Relaxed crystal structures

La15YSi24O72 (P1), relaxed in r2SCAN:
{"group": "P1", "cell": {"a": 12.208, "b": 13.541, "c": 12.208, "alpha": 106.1, "beta": 67.37, "gamma": 73.9}, "sites": [["Y", "1a", 0.1746, 0.1655, 0.8398], ["La", "1a", 0.8206, 0.8321, 0.1526], ["La", "1a", 0.5957, 0.8336, 0.9318], ["La", "1a", 0.3994, 0.1671, 0.0711], ["La", "1a", 0.677, 0.1691, 0.3482], ["La", "1a", 0.3175, 0.8404, 0.6561], ["La", "1a", 0.0954, 0.8342, 0.4253], ["La", "1a", 0.9046, 0.1678, 0.5677], ["La", "1a", 0.184, 0.6672, 0.8443], ["La", "1a", 0.8291, 0.3292, 0.1466], ["La", "1a", 0.6001, 0.3288, 0.9278], ["La", "1a", 0.4081, 0.6611, 0.0676], ["La", "1a", 0.6798, 0.6643, 0.3485], ["La", "1a", 0.316, 0.331, 0.6597], ["La", "1a", 0.0954, 0.3358, 0.4327], ["La", "1a", 0.9027, 0.67, 0.5729], ["Si", "1a", 0.265, 0.881, 0.9885], ["Si", "1a", 0.7364, 0.1181, 0.0135], ["Si", "1a", 0.4916, 0.0195, 0.2591], ["Si", "1a", 0.5027, 0.9863, 0.7459], ["Si", "1a", 0.6026, 0.6381, 0.6463], ["Si", "1a", 0.3913, 0.3642, 0.3589], ["Si", "1a", 0.7573, 0.8839, 0.4891], ["Si", "1a", 0.2378, 0.1153, 0.5136], ["Si", "1a", 0.9901, 0.0228, 0.7585], ["Si", "1a", 0.0068, 0.9823, 0.238], ["Si", "1a", 0.107, 0.633, 0.1401], ["Si", "1a", 0.9004, 0.3611, 0.8519], ["Si", "1a", 0.2599, 0.3773, 0.9895], ["Si", "1a", 0.7412, 0.6152, 0.0127], ["Si", "1a", 0.4962, 0.5151, 0.2561], ["Si", "1a", 0.5085, 0.4777, 0.7404], ["Si", "1a", 0.6073, 0.1375, 0.6442], ["Si", "1a", 0.3951, 0.8612, 0.3544], ["Si", "1a", 0.7616, 0.3837, 0.4856], ["Si", "1a", 0.2397, 0.6196, 0.51], ["Si", "1a", 0.9945, 0.5212, 0.7588], ["Si", "1a", 0.008, 0.4814, 0.2461], ["Si", "1a", 0.1109, 0.1353, 0.1379], ["Si", "1a", 0.8958, 0.8645, 0.857], ["O", "1a", 0.1454, 0.3798, 0.1189], ["O", "1a", 0.8618, 0.6202, 0.8948], ["O", "1a", 0.495, 0.8957, 0.2546], ["O", "1a", 0.5108, 0.1061, 0.7497], ["O", "1a", 0.2385, 0.0138, 0.0259], ["O", "1a", 0.7726, 0.9841, 0.9811], ["O", "1a", 0.327, 0.2973, 0.2908], ["O", "1a", 0.6697, 0.7022, 0.7131], ["O", "1a", 0.2649, 0.8203, 0.8546], ["O", "1a", 0.739, 0.1837, 0.1441], ["O", "1a", 0.4883, 0.0215, 0.1288], ["O", "1a", 0.508, 0.9779, 0.8732], ["O", "1a", 0.5338, 0.707, 0.584], ["O", "1a", 0.4559, 0.2993, 0.4269], ["O", "1a", 0.603, 0.1813, 0.0142], ["O", "1a", 0.3959, 0.812, 0.9885], ["O", "1a", 0.3657, 0.996, 0.7501], ["O", "1a", 0.6232, 0.0208, 0.2593], ["O", "1a", 0.6413, 0.3788, 0.6038], ["O", "1a", 0.3623, 0.6178, 0.3879], ["O", "1a", 0.9953, 0.8997, 0.7579], ["O", "1a", 0.0038, 0.104, 0.2347], ["O", "1a", 0.7271, 0.017, 0.5191], ["O", "1a", 0.2706, 0.981, 0.4778], ["O", "1a", 0.8329, 0.2972, 0.7859], ["O", "1a", 0.1749, 0.6974, 0.2057], ["O", "1a", 0.7606, 0.8166, 0.3556], ["O", "1a", 0.2368, 0.1777, 0.6476], ["O", "1a", 0.9907, 0.0204, 0.6254], ["O", "1a", 0.0098, 0.9829, 0.3693], ["O", "1a", 0.0395, 0.7011, 0.0766], ["O", "1a", 0.9708, 0.2925, 0.9133], ["O", "1a", 0.1069, 0.1825, 0.5124], ["O", "1a", 0.8889, 0.8205, 0.4917], ["O", "1a", 0.8746, 0.9804, 0.24], ["O", "1a", 0.119, 0.028, 0.7627], ["O", "1a", 0.1404, 0.8796, 0.1054], ["O", "1a", 0.8537, 0.1229, 0.8914], ["O", "1a", 0.4948, 0.3942, 0.2568], ["O", "1a", 0.5032, 0.602, 0.7447], ["O", "1a", 0.2252, 0.5106, 0.0162], ["O", "1a", 0.7788, 0.4805, 0.9781], ["O", "1a", 0.3303, 0.7948, 0.2867], ["O", "1a", 0.6757, 0.2029, 0.7072], ["O", "1a", 0.253, 0.3069, 0.8632], ["O", "1a", 0.7379, 0.6811, 0.1468], ["O", "1a", 0.4975, 0.5146, 0.1232], ["O", "1a", 0.5128, 0.4753, 0.8702], ["O", "1a", 0.5356, 0.2044, 0.5826], ["O", "1a", 0.4621, 0.7964, 0.4208], ["O", "1a", 0.61, 0.6785, 0.0098], ["O", "1a", 0.3962, 0.3158, 0.9851], ["O", "1a", 0.3764, 0.4764, 0.7417], ["O", "1a", 0.628, 0.5152, 0.2572], ["O", "1a", 0.6328, 0.8842, 0.6085], ["O", "1a", 0.3592, 0.1188, 0.3955], ["O", "1a", 0.9998, 0.3964, 0.7525], ["O", "1a", 0.005, 0.6034, 0.2448], ["O", "1a", 0.7243, 0.5185, 0.52], ["O", "1a", 0.2687, 0.4864, 0.4785], ["O", "1a", 0.8291, 0.7991, 0.791], ["O", "1a", 0.1662, 0.2058, 0.215], ["O", "1a", 0.7651, 0.3171, 0.3516], ["O", "1a", 0.2405, 0.685, 0.6421], ["O", "1a", 0.9904, 0.5241, 0.6294], ["O", "1a", 0.0037, 0.4847, 0.3808], ["O", "1a", 0.0563, 0.1951, 0.06], ["O", "1a", 0.9649, 0.7972, 0.92], ["O", "1a", 0.1073, 0.6864, 0.5102], ["O", "1a", 0.893, 0.3204, 0.4886], ["O", "1a", 0.88, 0.4764, 0.2397], ["O", "1a", 0.1266, 0.521, 0.7587]]}
